Relaxed structures: amorphous Fe69Si16Ta10P5

A learned potential made each cell by melting and quenching, and DFT then relaxed it at 0 K.

A cell of the glass, with its volume free (Fe68P5Si16Ta9), relaxed in r2SCAN:
98
Lattice="10.6541 0 0 0 10.6541 0 0 0 10.6541" pbc="T T T"
Si 8.479 5.178 0.152
Fe 7.525 0.115 0.397
Si 3.368 9.041 0.359
P 10.375 8.41 0.597
Fe 2.017 4.721 0.7
Fe 5.802 8.587 0.678
Fe 1.196 10.147 0.732
Si 1.518 2.036 0.796
Fe 10.269 3.592 0.917
Fe 6.255 4.504 0.884
Fe 3.486 0.803 1.211
Fe 7.723 2.597 1.178
Fe 9.896 0.824 1.399
Fe 4.409 6.428 1.431
Fe 7.135 6.652 1.586
Ta 4.089 3.442 1.721
Ta 1.796 7.348 1.723
Fe 9.643 6.553 1.838
Ta 8.221 9.085 2.056
Ta 5.826 0.335 2.217
Fe 8.301 4.539 2.635
Fe 3.613 9.433 2.644
Si 0.48 4.99 2.731
Fe 1.902 3.059 2.836
Fe 10.638 8.88 2.838
Ta 1.517 0.43 3.013
Fe 5.938 8.186 3.011
Fe 7.98 1.281 3.07
Fe 6.219 3.037 3.153
Fe 2.847 5.495 3.169
Fe 5.591 5.485 3.281
Fe 10.25 2.479 3.4
Fe 4.008 1.406 3.582
P 9.618 10.626 3.662
Fe 8.321 7.135 3.822
Fe 3.906 7.451 4.039
Si 1.843 8.607 4.19
Si 3.854 3.748 4.341
Fe 0.232 6.825 4.402
Fe 7.418 9.67 4.493
Fe 4.987 9.795 4.619
Si 8.156 2.978 4.726
Fe 9.629 4.835 4.734
Si 6.327 1.141 4.779
Fe 1.396 4.329 4.83
Si 7.253 5.298 4.898
Si 2.147 1.995 5.028
Fe 0.508 0.161 5.337
Fe 6.322 7.615 5.398
Fe 2.897 10.359 5.387
Fe 5.839 3.545 5.515
Fe 9.568 8.858 5.476
Fe 8.776 0.862 5.59
Fe 4.699 5.669 5.639
Fe 2.296 6.37 5.698
Fe 4.383 1.684 5.963
Si 8.974 6.623 6.224
Ta 10.624 2.756 6.266
Fe 4.024 8.124 6.438
Fe 1.09 8.451 6.442
Fe 3.001 3.839 6.672
Fe 8.401 4.124 6.845
Fe 6.939 2.076 6.932
Ta 5.881 10.132 7.016
Fe 0.322 5.38 7.083
Fe 6.572 5.68 7.216
Fe 2.285 1.267 7.305
Si 8.58 10.031 7.409
Fe 7.422 7.956 7.583
P 2.685 9.665 7.587
Fe 0.32 10.457 7.626
Fe 9.08 1.649 7.898
Fe 4.227 6.142 7.909
Fe 5.194 3.804 7.972
Si 1.96 7.007 8.003
Fe 10.003 8.037 8.094
Si 4.656 1.474 8.279
P 1.345 3.048 8.272
Fe 8.668 5.949 8.512
Fe 2.249 4.883 8.843
Fe 4.374 8.574 8.858
Fe 7.063 1.077 9.024
Fe 10.011 3.871 9.012
Fe 7.416 3.681 9.102
P 6.724 9.228 9.353
Fe 2.692 0.258 9.533
Fe 0.522 1.369 9.498
Fe 1.396 8.725 9.477
Fe 3.151 2.626 9.734
Ta 6.217 6.44 9.708
Fe 9.532 10.106 9.768
Ta 0.21 6.219 9.997
Si 9.044 1.93 10.144
Si 4.28 4.717 10.087
Fe 3.084 6.828 10.076
Fe 5.076 10.645 10.109
Fe 8.38 7.815 10.275
Fe 5.526 2.332 10.542

A cell of the glass, with its volume free (Fe70P5Si16Ta11), relaxed in r2SCAN:
102
Lattice="10.8611 0 0 0 10.8611 0 0 0 10.8611" pbc="T T T"
Si 3.862 1.393 0.007
Fe 0.261 6.844 0.395
Fe 2.251 5.128 0.553
Fe 5.402 10.562 0.733
Fe 8.06 1.214 0.757
Fe 10.443 1.877 0.828
Fe 1.308 9.169 0.823
Si 6.342 2.962 0.912
Fe 4.155 3.759 0.926
Ta 6.419 5.645 0.916
Si 0.15 4.255 1.032
Fe 9.05 5.777 1.001
Fe 2.031 2.641 1.233
Fe 4.033 6.332 1.52
Si 6.087 8.396 1.481
Fe 8.348 9.756 1.666
Fe 3.612 8.656 1.783
Ta 8.69 3.502 1.94
Ta 2.645 0.213 2.121
Fe 10.256 8.177 2.219
Si 1.68 7.205 2.256
Fe 0.015 10.675 2.28
Fe 4.683 1.711 2.4
Fe 7.913 7.364 2.401
Si 6.732 0.462 2.653
Fe 8.961 1.042 2.922
Fe 1.929 4.794 2.866
Fe 10.191 5.455 2.993
Fe 0.273 2.6 3.097
Fe 5.077 9.828 3.185
Fe 6.761 2.707 3.34
Ta 4.773 4.453 3.261
Fe 5.652 7.026 3.322
Fe 7.585 5.334 3.626
Fe 2.733 2.537 3.723
Fe 3.302 6.653 3.826
Fe 7.382 9.257 3.941
Fe 2.217 9.071 4.099
Si 9.18 7.293 4.209
Fe 9.069 3.212 4.449
Fe 9.995 9.61 4.389
Fe 0.755 7.029 4.488
Fe 3.913 0.353 4.636
P 0.508 4.626 4.669
Fe 1.376 0.417 4.794
P 10.038 1.12 4.817
Fe 4.91 2.643 5.018
Fe 4.573 8.365 4.967
Ta 7.367 0.89 5.22
Fe 2.727 4.49 5.382
Fe 6.9 3.909 5.459
Fe 4.914 5.686 5.512
Fe 6.977 7.105 5.477
Fe 9.328 5.351 5.553
Fe 0.555 2.73 5.77
Si 2.748 7.284 6.012
Si 2.799 1.998 6.106
Fe 9.783 7.859 6.279
Si 8.047 9.304 6.352
Fe 5.768 9.726 6.374
Fe 0.892 8.936 6.503
Fe 9.973 10.765 6.733
Si 5.115 1.054 6.816
Fe 9.105 2.21 6.775
Ta 2.968 10.274 6.863
Ta 0.664 5.99 6.951
Fe 4.417 3.388 7.341
P 8.283 4.234 7.305
Fe 5.171 7.152 7.46
Fe 6.75 2.562 7.563
Fe 1.882 3.581 7.637
Fe 6.158 5.022 7.628
Fe 3.377 5.52 7.628
Fe 0.947 1.279 7.67
Fe 7.469 0.27 7.807
Ta 8.356 6.662 7.837
Fe 10.392 3.803 8.088
P 4.441 9.031 8.27
Fe 2.487 7.856 8.354
Fe 6.746 8.762 8.447
Fe 9.221 9.324 8.471
Fe 3.263 1.562 8.578
Si 0.737 9.986 8.775
Fe 0.044 7.723 8.945
Fe 5.198 0.045 9.043
Ta 9.612 1.172 9.266
Fe 1.48 5.58 9.28
P 6.422 6.452 9.413
Si 3.152 3.756 9.586
Si 9.968 5.661 9.629
Fe 5.533 3.808 9.657
Fe 6.672 1.656 9.783
Fe 0.857 3.048 9.877
Ta 8.29 3.714 9.917
Fe 4.205 5.875 9.86
Si 7.628 10.295 10.102
Fe 3.171 9.893 10.195
Fe 4.995 8.152 10.295
Fe 1.352 0.661 10.505
Ta 8.296 7.745 10.58
Si 2.562 7.442 10.68
Fe 10.054 9.877 10.81

A cell of the glass, with its volume free (Fe68P5Si16Ta9), relaxed in r2SCAN:
98
Lattice="10.6813 0 0 0 10.6813 0 0 0 10.6813" pbc="T T T"
Ta 2.488 9.954 0.004
Fe 8.885 7.895 0.244
P 6.297 2.661 0.343
Fe 4.634 8.106 0.33
Fe 4.244 3.702 0.677
Si 0.525 7.211 0.736
Fe 0.524 1.228 0.792
Si 1.831 3.232 0.781
Si 0.081 9.547 0.861
Fe 6.795 9.035 1.039
Ta 6.672 6.175 1.06
Fe 10.25 3.705 1.311
Si 3.914 6.046 1.425
Fe 7.13 0.775 1.489
Fe 1.661 5.4 1.452
Fe 3.1 1.486 1.733
Fe 2.488 8.048 1.931
Fe 7.617 3.573 2.038
Fe 9.425 5.89 1.96
Fe 4.47 9.885 1.956
Si 9.351 1.699 2.296
Fe 9.056 10.01 2.495
Fe 5.294 2.376 2.711
Fe 5.188 7.597 2.837
Fe 8.059 7.811 2.786
Fe 10.631 8.013 2.779
Fe 0.973 2.481 2.886
Fe 3.128 3.833 2.857
Ta 1.706 10.361 2.931
Fe 5.26 5.146 3.295
Si 6.642 9.672 3.309
P 0.494 5.111 3.357
Si 7.618 5.565 3.512
Ta 2.657 6.296 3.839
Fe 4.481 0.387 3.884
Fe 7.596 1.219 3.905
Ta 9.403 3.618 4.133
Fe 3.55 8.824 4.176
Si 2.689 1.776 4.338
Fe 6.801 3.505 4.442
Fe 9.465 6.739 4.527
Fe 0.589 8.874 4.814
Ta 10.503 1.041 4.895
Fe 6.654 7.581 4.857
Fe 1.54 3.561 5.09
Fe 4.123 3.848 5.128
Ta 8.736 9.482 5.237
Si 5.596 1.798 5.397
Fe 6.055 10.179 5.466
Fe 4.577 6.695 5.565
P 6.046 5.132 5.667
Fe 0.481 5.565 5.689
Fe 2.463 10.476 5.727
Fe 8.052 2.067 6.142
Fe 8.37 4.973 6.137
Fe 2.238 7.814 6.071
P 2.71 5.562 6.192
Si 4.285 8.965 6.48
Si 10.285 3.103 6.6
Si 8.246 7.315 6.611
Fe 3.58 2.15 6.795
Fe 10.511 7.594 6.897
Fe 0.333 9.901 6.997
Fe 6.207 3.34 7.103
Fe 1.276 1.449 7.268
Fe 6.416 8.54 7.343
Si 7.538 10.633 7.281
Fe 1.897 3.876 7.513
Fe 5.357 0.638 7.56
Fe 4.311 4.751 7.592
Fe 6.484 6.009 7.676
Si 10.233 5.255 7.8
Fe 9.449 1.06 7.895
Fe 1.613 6.398 8.07
Fe 4.105 7.156 8.078
Fe 2.236 8.962 8.13
P 3.189 0.373 8.338
Fe 8.505 3.629 8.284
Fe 8.912 8.993 8.335
Fe 7.133 1.692 8.946
Fe 8.524 6.508 8.863
Fe 4.599 9.297 8.944
Fe 4.669 2.925 9.056
Fe 0.432 0.072 9.332
Ta 0.178 2.914 9.316
Fe 0.253 8.26 9.363
Fe 6.621 4.386 9.516
Fe 6.902 9.995 9.515
Si 6.482 7.634 9.554
Fe 2.525 1.966 9.701
Fe 2.625 4.682 9.716
Fe 4.762 5.757 9.87
Fe 0.235 5.446 9.981
Fe 2.539 7.17 10.16
Ta 4.899 0.709 10.547
Fe 8.925 0.062 10.574
Fe 8.658 2.424 10.637
Si 8.704 4.827 10.621
